Relaxed structures: Ca(111) on W2C(111) (ζ-Fe2N structure)

The metal film is strained to fit the substrate, and the learned potential PET-MAD placed it. DFT then relaxed the substrate's upper half and the film's two nearest planes, with the rest of the film rigid.

The strained film alone (44 Ca atoms), relaxed in r2SCAN+rVV10:
44
Lattice="7.0126 0 0 -2.479 20.9901 0 0 0 30.8002" pbc="T T F"
Ca 2.836 0.463 15.673
Ca 6.458 2.382 15.711
Ca -0.331 6.194 15.748
Ca 3.221 8.081 15.723
Ca -0.182 9.996 15.674
Ca 3.428 11.909 15.72
Ca 0.01 13.815 15.71
Ca 3.625 15.742 15.741
Ca 0.187 17.639 15.725
Ca 3.773 19.58 15.667
Ca 3.078 4.296 15.77
Ca 5.013 0.632 18.801
Ca 1.628 2.53 18.832
Ca 5.404 8.272 18.822
Ca 1.986 10.179 18.825
Ca -1.421 12.089 18.845
Ca 2.183 13.995 18.835
Ca -1.23 15.898 18.833
Ca 2.372 17.807 18.834
Ca -1.05 19.714 18.816
Ca 5.243 4.454 18.85
Ca 1.81 6.357 18.855
Ca 0.207 0.813 22.029
Ca 3.807 2.721 22.029
Ca 0.394 4.629 22.029
Ca 3.994 6.538 22.029
Ca 0.581 8.446 22.029
Ca 4.18 10.354 22.029
Ca 0.767 12.262 22.029
Ca 4.367 14.171 22.029
Ca 0.954 16.079 22.029
Ca 4.554 17.987 22.029
Ca 1.141 19.895 22.029
Ca 2.545 0.813 25.232
Ca 6.144 2.721 25.232
Ca 2.731 4.629 25.232
Ca -0.682 6.538 25.232
Ca 2.918 8.446 25.232
Ca -0.495 10.354 25.232
Ca 3.105 12.262 25.232
Ca -0.308 14.171 25.232
Ca 3.292 16.079 25.232
Ca -0.121 17.987 25.232
Ca 3.478 19.895 25.232

The substrate's slab alone (36 C and 72 W atoms), relaxed in r2SCAN+rVV10:
108
Lattice="7.0126 0 0 -2.479 20.9901 0 0 0 30.8002" pbc="T T F"
C 0.563 4.571 5.5
C 4.412 11.567 5.5
C 1.248 18.564 5.5
C 2.204 1.266 5.622
W 0.336 6.705 5.623
C -0.96 8.263 5.622
W 4.184 13.702 5.623
C 2.888 15.259 5.622
W 1.021 20.699 5.623
W 2.642 4.711 5.773
W -0.522 11.707 5.773
W 3.327 18.704 5.773
W 5.583 4.457 6.158
W 2.419 11.454 6.158
W -0.745 18.451 6.158
C 5.733 2.38 6.342
C 4.114 6.001 6.308
C 2.569 9.376 6.342
C 0.95 12.998 6.308
C -0.594 16.373 6.342
C -2.213 19.995 6.308
W 0.819 2.601 6.373
W 4.668 9.598 6.373
W 1.504 16.594 6.373
W 3.662 2.369 6.717
W 0.498 9.366 6.717
W 4.347 16.362 6.717
W 5.795 0.372 6.924
W 2.631 7.369 6.924
W -0.533 14.365 6.924
W 1.677 0.063 7.44
W 5.526 7.06 7.44
W 2.362 14.056 7.44
W 0.806 5.139 7.73
W 4.655 12.136 7.73
W 1.491 19.133 7.73
W 3.631 4.931 8.267
W 0.467 11.927 8.267
W 4.316 18.924 8.267
W 5.86 3.022 8.517
W 2.696 10.019 8.517
W -0.468 17.016 8.517
C 3.779 2.855 8.732
C 2.195 6.405 8.719
C 0.615 9.852 8.732
C -0.969 13.402 8.719
C 4.464 16.849 8.732
C 2.88 20.398 8.719
W 1.697 2.727 8.983
W 5.546 9.723 8.983
W 2.382 16.72 8.983
W 3.946 0.824 9.302
W 0.782 7.821 9.302
W 4.631 14.818 9.302
C 1.859 0.703 9.532
C 0.277 4.201 9.532
C 5.708 7.7 9.532
C 4.126 11.198 9.532
C 2.544 14.696 9.532
C 0.962 18.195 9.532
W 6.782 0.568 9.736
W 3.618 7.565 9.736
W 0.454 14.561 9.736
W 5.833 5.633 10.061
W 2.669 12.629 10.061
W -0.495 19.626 10.061
W 1.762 5.299 10.502
W -1.402 12.295 10.502
W 2.447 19.292 10.502
W 3.97 3.547 10.732
W 0.806 10.544 10.732
W 4.655 17.541 10.732
W -0.267 3.204 11.275
W 3.582 10.201 11.275
W 0.418 17.198 11.275
W 2.014 1.279 11.578
W 5.862 8.276 11.578
W 2.698 15.273 11.578
C -0.086 1.092 11.737
C 3.763 8.089 11.737
C 0.599 15.086 11.737
W 4.801 0.987 11.975
W 1.637 7.984 11.975
W -1.526 14.98 11.975
W 3.931 6.013 12.231
W 0.767 13.009 12.231
W 4.616 20.006 12.231
W -0.288 5.76 12.557
C 1.823 6.029 12.635
W 3.561 12.756 12.557
C -1.341 13.025 12.635
W 0.397 19.753 12.557
C 2.508 20.022 12.635
C 3.407 2.403 12.688
C 0.243 9.4 12.687
C 4.092 16.397 12.688
W 1.976 3.95 12.846
W -1.188 10.947 12.846
W 2.661 17.944 12.846
W 4.883 3.692 13.255
W 1.719 10.689 13.255
W -1.445 17.685 13.255
C -0.033 3.895 13.539
C 3.816 10.892 13.539
C 0.652 17.889 13.539
W 0.088 1.892 13.554
W 3.937 8.889 13.554
W 0.773 15.885 13.554

The strained film alone (44 Ca atoms), relaxed in r2SCAN+rVV10:
44
Lattice="7.0126 0 0 -2.479 20.9901 0 0 0 30.8002" pbc="T T F"
Ca 0.97 1.593 15.871
Ca 4.57 3.501 15.871
Ca 1.157 5.41 15.871
Ca 4.756 7.318 15.871
Ca 1.344 9.226 15.871
Ca 4.943 11.134 15.871
Ca 1.53 13.042 15.871
Ca 5.13 14.951 15.871
Ca 1.717 16.859 15.871
Ca -1.696 18.767 15.871
Ca 1.904 20.675 15.871
Ca 3.114 1.816 19.001
Ca -0.298 3.724 19.001
Ca 3.301 5.632 19.001
Ca -0.112 7.541 19.001
Ca 3.488 9.449 19.001
Ca 0.075 11.357 19.001
Ca 3.675 13.265 19.001
Ca 0.262 15.173 19.001
Ca 3.862 17.082 19.001
Ca 0.449 18.99 19.001
Ca 4.048 20.898 19.001
Ca 1.699 0.047 22.202
Ca 5.298 1.955 22.202
Ca 1.885 3.863 22.202
Ca 5.485 5.771 22.202
Ca 2.072 7.679 22.202
Ca 5.672 9.588 22.202
Ca 2.259 11.496 22.202
Ca -1.154 13.404 22.202
Ca 2.446 15.312 22.202
Ca -0.967 17.22 22.202
Ca 2.632 19.129 22.202
Ca 4.036 0.047 25.405
Ca 0.623 1.955 25.405
Ca 4.223 3.863 25.405
Ca 0.81 5.771 25.405
Ca 4.41 7.679 25.405
Ca 0.997 9.588 25.405
Ca 4.596 11.496 25.405
Ca 1.183 13.404 25.405
Ca 4.783 15.312 25.405
Ca 1.37 17.22 25.405
Ca -2.043 19.129 25.405
